Relaxed structures from a DFT study of 1,2,4-triazole adsorbed on bare W(110)

They can include metastable forms and reference structures, such as a clean host or a free molecule. Learned potentials proposed many of the starting structures, and made any amorphous part.

A slab (C2H3N3W64), relaxed in r2SCAN+rVV10 with the first 32 atoms held:
72
Lattice="10.9511 0 0 -3.6504 10.3248 0 0 0 28" pbc="T T F"
W 0.913 1.291 5
W 3.65 1.291 5
W 6.388 1.291 5
W 9.126 1.291 5
W 0 3.872 5
W 2.738 3.872 5
W 5.476 3.872 5
W 8.213 3.872 5
W -0.913 6.453 5
W 1.825 6.453 5
W 4.563 6.453 5
W 7.301 6.453 5
W -1.825 9.034 5
W 0.913 9.034 5
W 3.65 9.034 5
W 6.388 9.034 5
W 0 0 7.235
W 2.738 0 7.235
W 5.476 0 7.235
W 8.213 0 7.235
W -0.913 2.581 7.235
W 1.825 2.581 7.235
W 4.563 2.581 7.235
W 7.301 2.581 7.235
W -1.825 5.162 7.235
W 0.913 5.162 7.235
W 3.65 5.162 7.235
W 6.388 5.162 7.235
W -2.738 7.744 7.235
W 0 7.744 7.235
W 2.738 7.744 7.235
W 5.476 7.744 7.235
W 0.922 1.288 9.49
W 3.638 1.296 9.496
W 6.375 1.299 9.483
W 9.124 1.29 9.466
W 0.015 3.861 9.48
W 2.755 3.868 9.493
W 5.485 3.883 9.456
W 8.219 3.873 9.473
W -0.913 6.451 9.475
W 1.822 6.455 9.469
W 4.557 6.46 9.481
W 7.299 6.452 9.482
W -1.835 9.018 9.455
W 0.901 9.041 9.483
W 3.642 9.038 9.476
W 6.381 9.034 9.481
W 8.193 0.003 11.641
W 7.332 2.588 11.621
W 10.027 2.562 11.632
W -1.82 5.166 11.641
W 0.917 5.168 11.633
W 3.655 5.197 11.623
W 6.395 5.174 11.622
W -0.008 7.744 11.632
W 5.466 7.744 11.648
W 8.206 7.74 11.633
W 2.719 7.757 11.642
W 7.268 10.308 11.612
W -0.946 10.277 11.699
W 1.83 10.324 11.658
W 1.779 2.6 11.765
W 4.634 2.631 11.75
C 4.327 0.972 13.497
N 2.87 0.709 13.728
N 2.231 2.024 13.79
N 4.541 2.347 13.836
C 3.298 2.916 13.838
H 4.979 0.288 14.061
H 3.148 3.899 14.264
H 2.669 0.193 14.582

A slab (C2H3N3W64), relaxed in r2SCAN+rVV10 with the first 32 atoms held:
72
Lattice="10.9511 0 0 -3.6504 10.3248 0 0 0 28" pbc="T T F"
W 0.913 1.291 5
W 3.65 1.291 5
W 6.388 1.291 5
W 9.126 1.291 5
W 0 3.872 5
W 2.738 3.872 5
W 5.476 3.872 5
W 8.213 3.872 5
W -0.913 6.453 5
W 1.825 6.453 5
W 4.563 6.453 5
W 7.301 6.453 5
W -1.825 9.034 5
W 0.913 9.034 5
W 3.65 9.034 5
W 6.388 9.034 5
W 0 0 7.235
W 2.738 0 7.235
W 5.476 0 7.235
W 8.213 0 7.235
W -0.913 2.581 7.235
W 1.825 2.581 7.235
W 4.563 2.581 7.235
W 7.301 2.581 7.235
W -1.825 5.162 7.235
W 0.913 5.162 7.235
W 3.65 5.162 7.235
W 6.388 5.162 7.235
W -2.738 7.744 7.235
W 0 7.744 7.235
W 2.738 7.744 7.235
W 5.476 7.744 7.235
W 4.554 6.418 9.443
W 0.929 1.317 9.451
W 3.66 1.292 9.478
W 6.402 1.286 9.481
W 9.135 1.289 9.495
W -0.003 3.871 9.478
W 2.739 3.868 9.481
W 5.488 3.86 9.487
W 8.201 3.876 9.491
W -0.923 6.458 9.473
W 1.814 6.454 9.469
W 7.293 6.456 9.511
W -1.817 9.044 9.47
W 0.921 9.031 9.47
W 3.66 9.036 9.481
W 6.41 9.054 9.48
W 2.757 0.003 11.624
W 1.819 2.567 11.631
W 4.577 2.571 11.649
W 10.04 2.563 11.641
W 0.893 5.149 11.638
W 3.623 5.107 11.592
W 9.126 5.157 11.643
W -0.002 7.747 11.637
W 2.71 7.72 11.64
W 5.387 7.67 11.611
W 1.857 10.305 11.641
W 0.056 0.019 11.684
W 7.305 2.587 11.655
W -2.659 7.712 11.724
W 4.529 10.304 11.734
W 6.392 5.173 11.762
N 5.425 9.096 13.31
N 6.134 6.918 13.486
C 6.85 9.227 13.577
C 4.981 7.773 13.668
N 7.322 7.793 13.666
H 4.232 7.601 14.435
H 7.788 7.574 14.545
H 7.066 9.739 14.522

A slab (C2H3N3W64), relaxed in rev-vdW-DF2 with the first 32 atoms held:
72
Lattice="10.9873 0 0 -3.6624 10.3589 0 0 0 28.0924" pbc="T T F"
W 0.916 1.295 5.016
W 3.662 1.295 5.016
W 6.409 1.295 5.016
W 9.156 1.295 5.016
W 0 3.885 5.016
W 2.747 3.885 5.016
W 5.494 3.885 5.016
W 8.24 3.885 5.016
W -0.916 6.474 5.016
W 1.831 6.474 5.016
W 4.578 6.474 5.016
W 7.325 6.474 5.016
W -1.831 9.064 5.016
W 0.916 9.064 5.016
W 3.662 9.064 5.016
W 6.409 9.064 5.016
W 0 0 7.259
W 2.747 0 7.259
W 5.494 0 7.259
W 8.24 0 7.259
W -0.916 2.59 7.259
W 1.831 2.59 7.259
W 4.578 2.59 7.259
W 7.325 2.59 7.259
W -1.831 5.179 7.259
W 0.916 5.179 7.259
W 3.662 5.179 7.259
W 6.409 5.179 7.259
W -2.747 7.77 7.259
W 0 7.77 7.259
W 2.747 7.77 7.259
W 5.494 7.77 7.259
W 0.925 1.292 9.518
W 3.651 1.301 9.522
W 6.396 1.304 9.511
W 9.155 1.294 9.494
W 0.017 3.872 9.508
W 2.763 3.88 9.521
W 5.503 3.896 9.485
W 8.247 3.886 9.501
W -0.915 6.471 9.502
W 1.828 6.477 9.496
W 4.572 6.482 9.508
W 7.324 6.473 9.51
W -1.842 9.047 9.481
W 0.903 9.069 9.509
W 3.653 9.069 9.503
W 6.402 9.065 9.507
W 7.29 10.338 11.648
W 5.498 0 11.69
W 8.219 0.005 11.673
W 7.358 2.601 11.655
W 10.061 2.569 11.665
W -1.825 5.183 11.675
W 0.923 5.184 11.667
W 3.67 5.221 11.653
W 6.419 5.194 11.659
W -0.009 7.766 11.666
W 2.726 7.786 11.674
W 5.483 7.771 11.68
W 8.232 7.763 11.668
W -0.95 10.31 11.721
W 1.784 2.607 11.796
W 4.646 2.644 11.776
C 4.353 0.963 13.542
N 2.888 0.698 13.76
N 2.243 2.019 13.831
N 4.561 2.345 13.875
C 3.313 2.911 13.889
H 5.002 0.28 14.125
H 3.16 3.905 14.308
H 2.676 0.168 14.614

A slab (C2H3N3W64), relaxed in vdW-DF2 with the first 32 atoms held:
72
Lattice="11.2424 0 0 -3.7475 10.5994 0 0 0 28.7448" pbc="T T F"
W 0.937 1.325 5.133
W 3.747 1.325 5.133
W 6.558 1.325 5.133
W 9.369 1.325 5.133
W 0 3.975 5.133
W 2.811 3.975 5.133
W 5.622 3.975 5.133
W 8.431 3.975 5.133
W -0.937 6.625 5.133
W 1.873 6.625 5.133
W 4.684 6.625 5.133
W 7.495 6.625 5.133
W -1.874 9.274 5.133
W 0.937 9.274 5.133
W 3.747 9.274 5.133
W 6.558 9.274 5.133
W 0 0 7.428
W 2.811 0 7.428
W 5.622 0 7.428
W 8.431 0 7.428
W -0.937 2.65 7.428
W 1.873 2.65 7.428
W 4.684 2.65 7.428
W 7.495 2.65 7.428
W -1.874 5.299 7.428
W 0.937 5.299 7.428
W 3.747 5.299 7.428
W 6.558 5.299 7.428
W -2.811 7.95 7.428
W 0 7.95 7.428
W 2.811 7.95 7.428
W 5.622 7.95 7.428
W 0.949 1.322 9.745
W 6.545 1.334 9.736
W 9.367 1.324 9.716
W 0.022 3.961 9.733
W 2.826 3.965 9.749
W 5.634 3.988 9.708
W 8.44 3.978 9.723
W -0.936 6.619 9.725
W 1.871 6.628 9.719
W 4.68 6.633 9.728
W 7.494 6.624 9.732
W -1.886 9.254 9.699
W 0.924 9.281 9.735
W 3.733 9.284 9.728
W 6.549 9.275 9.729
W 3.741 1.332 9.761
W 8.399 0.014 11.946
W 10.306 2.624 11.94
W 7.533 2.668 11.926
W -1.864 5.301 11.948
W 0.958 5.3 11.944
W 3.766 5.344 11.919
W 6.575 5.328 11.934
W -0.011 7.937 11.936
W 8.42 7.936 11.94
W 2.782 7.975 11.946
W 7.457 10.569 11.919
W 5.615 0.004 12
W 4.788 2.739 12.044
W 5.609 7.955 11.955
W -0.988 10.527 11.991
W 1.804 2.669 12.077
C 4.496 0.908 13.944
N 2.985 0.653 14.076
N 2.334 2.013 14.221
N 4.652 2.337 14.219
C 3.41 2.854 14.358
H 5.053 0.3 14.664
H 3.252 3.874 14.672
H 2.736 0.105 14.9
